Relaxed crystal structures

MgPtSe (F-43m), relaxed in r2SCAN:
{"group": "F-43m", "cell": {"a": 6.134}, "sites": [["Mg", "4b", 0.5, 0.5, 0.5], ["Pt", "4c", 0.25, 0.25, 0.25], ["Se", "4a", 0, 0, 0]]}

Y2PtSe2 (P-3m1), relaxed in r2SCAN:
{"group": "P-3m1", "cell": {"a": 4.155, "c": 9.658}, "sites": [["Pt", "1a", 0, 0, 0], ["Y", "2d", "1/3", "2/3", 0.1827], ["Se", "2d", "2/3", "1/3", 0.3232]]}

PtGaSe (P21/c), relaxed in HSE06:
{"group": "P2_1/c", "cell": {"a": 6.253, "b": 6.257, "c": 6.358, "beta": 116.31}, "sites": [["Pt", "4e", 0.2691, -0.0009, 0.2928], ["Ga", "4e", 0.3421, 0.3565, 0.1824], ["Se", "4e", 0.1638, 0.6157, 0.3661]]}

PtAlSe (P21/c), relaxed in r2SCAN:
{"group": "P2_1/c", "cell": {"a": 6.231, "b": 6.312, "c": 6.334, "beta": 115.61}, "sites": [["Pt", "4e", 0.2764, 0.0072, 0.3009], ["Al", "4e", 0.3472, 0.3602, 0.1912], ["Se", "4e", 0.1656, 0.6136, 0.3664]]}

Pt4Sn3Sb2Se3 (R3), relaxed in r2SCAN:
{"group": "R3", "cell": {"a": 9.025, "c": 10.999}, "sites": [["Pt", "3a", 0, 0, -0.002], ["Pt", "9b", 0.1681, 0.8346, 0.3346], ["Sn", "9b", 0.7532, 0.0056, 0.1263], ["Se", "9b", 0.9162, 0.3293, 0.2082], ["Sb", "3a", 0, 0, 0.3749], ["Sb", "3a", 0, 0, 0.6264]]}

Pt4Ge3As2Se3 (R3), relaxed in r2SCAN:
{"group": "R3", "cell": {"a": 8.535, "c": 10.519}, "sites": [["Pt", "3a", 0, 0, 0.008], ["Pt", "9b", 0.1578, 0.8253, 0.3331], ["Ge", "9b", 0.7563, 0.0093, 0.1293], ["Se", "9b", 0.9128, 0.3234, 0.2067], ["As", "3a", 0, 0, 0.3832], ["As", "3a", 0, 0, 0.6144]]}
